Relaxed structures from a DFT study of the aqueous cleavage of the Al-N bond of Al(OH)2(H2O)-NHAl(OH)2(H2O) (a cluster model of AlN) by OH⁻; 3 further explicit waters, hydrolysis

They can include metastable forms and fragments. Learned potentials proposed many of the starting structures.

The reactants' complex (2 Al, 16 H, 1 N and 10 O atoms, charge -1, singlet), relaxed in B3LYP-D4 in a continuum of water:
29
pbc="F F F"
O 2.214 -0.647 0.112
Al 1.069 -0.02 1.295
O 1.203 -1.153 2.638
O 1.308 1.679 1.701
N -0.729 -0.053 0.633
Al -1.111 0.01 -1.244
O -1.13 -1.629 -1.894
O 0.554 3.158 -0.485
O -2.657 0.853 -1.306
O 1.151 -2.895 -1.032
O -2.216 3.263 0.009
O 0.433 -3.626 1.591
O 0.11 0.957 -2.088
H 2.481 -0.05 -0.6
H 0.672 -0.968 3.425
H 2.172 1.939 2.048
H 0.869 2.702 0.334
H -1.23 0.729 1.071
H -1.887 -2.187 -1.669
H 0.446 2.413 -1.127
H -1.241 3.314 -0.121
H -3.055 1.006 -2.174
H -1.183 -0.892 1.011
H 1.609 -2.101 -0.657
H -2.458 2.429 -0.458
H 0.695 -2.784 2.032
H 0.649 -3.461 0.645
H 0.95 0.527 -2.295
H 0.313 -2.514 -1.394

The products' complex (2 Al, 16 H, 1 N and 10 O atoms, charge -1, singlet), relaxed in B3LYP-D4 in a continuum of water:
29
pbc="F F F"
O -1.527 -1.839 -1.735
Al -2.217 -2.028 -0.127
O -3.028 -3.57 0.038
O -3.197 -0.703 0.442
N -0.592 -2.063 0.951
Al -0.289 1.483 -0.217
O 0.132 0.399 -1.536
O 0.173 0.686 1.309
O -2.022 1.804 -0.056
O 2.404 -1.05 -1.006
O 0.666 2.944 -0.525
O 2.89 0.394 1.407
O 3.326 2.647 -0.21
H -2.138 -1.744 -2.478
H -3.598 -3.704 0.807
H 3.158 1.187 0.89
H -2.841 0.199 0.282
H -0.256 -1.095 1.142
H 0.178 -2.561 0.492
H -0.199 1.047 2.125
H -2.461 2.257 -0.788
H 2.35 2.775 -0.373
H 2.685 -0.66 -0.152
H 0.419 3.74 -0.034
H 1.905 0.485 1.459
H 1.592 -0.527 -1.23
H -0.467 -0.37 -1.668
H 3.689 2.382 -1.068
H -0.733 -2.516 1.859

A reactant or product on its own (7 H and 4 O atoms, charge -1, singlet), relaxed in B3LYP-D4 in a continuum of water:
11
pbc="F F F"
O 2.171 0.919 0.635
O 0.205 -0.454 -0.385
O -1.19 -1.526 1.537
O -1.32 1.292 -1.575
H -0.743 2.037 -1.797
H 2.406 0.477 1.463
H -2.114 -1.463 1.257
H 0.529 -1.122 -1.007
H 1.419 0.357 0.24
H -0.656 -1.126 0.767
H -0.707 0.608 -1.136
